Relaxed surfaces of YSi2 (P6/mmm)

Miller indices refer to the conventional cell with roughly a = 4.1 Å, c = 4.0 Å. A slab's termination, or an adsorbate's site, needn't be the most stable one. Unless it was free, the lattice is the bulk crystal's, which may come from another functional.

A (10-11) slab (6 Si and 3 Y atoms), relaxed in RPBE:
9
Lattice="4.13 0 0 2.065 5.3613 0 0 0 21.517" pbc="T T F"
Si 2.065 0.658 7.579
Si 2.065 4.976 8.235
Y 4.13 2.784 8.257
Si 2.065 3.743 10.362
Y 2.065 0.589 10.759
Si 4.13 2.796 11.155
Si 4.13 1.564 13.282
Y 2.065 3.755 13.26
Si 2.065 0.52 13.938

A (10-11) slab with N added as an adsorbate (1 N, 12 Si and 6 Y atoms), relaxed in RPBE with the first 10 atoms held:
19
Lattice="2.065 5.3613 0 -6.1951 5.3613 0 0 0 21.517" pbc="T T F"
Si -4.13 6.019 6.329
Si 0 6.019 6.329
Y 0 2.784 7.007
Si -2.065 4.976 6.985
Y -2.065 8.145 7.007
Si -4.13 10.337 6.985
Si -2.065 3.743 9.112
Si -4.13 9.105 9.112
Y -4.13 5.95 9.509
Y 0 5.95 9.509
Si -0.005 2.893 9.948
Si -2.061 8.229 9.924
Si -2.02 6.651 11.706
Si -0.062 1.453 11.86
Y -2.28 3.694 12.171
Y -3.891 9.119 12.217
Si -0.014 5.839 12.69
Si -4.099 6.186 13.106
N -4.113 4.486 13.267

A (10-11) slab with N added as an adsorbate (1 N, 12 Si and 6 Y atoms), relaxed in RPBE with the first 10 atoms held:
19
Lattice="2.065 5.3613 0 -6.1951 5.3613 0 0 0 21.517" pbc="T T F"
Si -4.13 6.019 6.329
Si 0 6.019 6.329
Y 0 2.784 7.007
Si -2.065 4.976 6.985
Y -2.065 8.145 7.007
Si -4.13 10.337 6.985
Si -2.065 3.743 9.112
Si -4.13 9.105 9.112
Y -4.13 5.95 9.509
Y 0 5.95 9.509
Si -0.011 2.839 9.88
Si -2.079 8.2 9.976
Si -0.075 1.49 11.892
Y -1.993 3.755 11.984
Si -2.062 6.794 11.95
Y -4.184 9.11 12.128
Si -4.216 5.886 12.784
Si -0.029 5.945 12.768
N -3.245 7.326 13.17

A (10-11) slab (12 Si and 6 Y atoms), relaxed in RPBE with the first 10 atoms held:
18
Lattice="2.065 5.3613 0 -6.1951 5.3613 0 0 0 21.517" pbc="T T F"
Si -4.13 6.019 6.329
Si 0 6.019 6.329
Y 0 2.784 7.007
Si -2.065 4.976 6.985
Y -2.065 8.145 7.007
Si -4.13 10.337 6.985
Si -2.065 3.743 9.112
Si -4.13 9.105 9.112
Y -4.13 5.95 9.509
Y 0 5.95 9.509
Si -0.004 2.807 9.897
Si -2.069 8.169 9.896
Si -0.016 1.55 12.004
Y -2.083 3.758 12.006
Si -2.082 6.913 12.006
Y -4.148 9.121 12.004
Si -4.148 5.889 12.683
Si -0.019 5.893 12.68
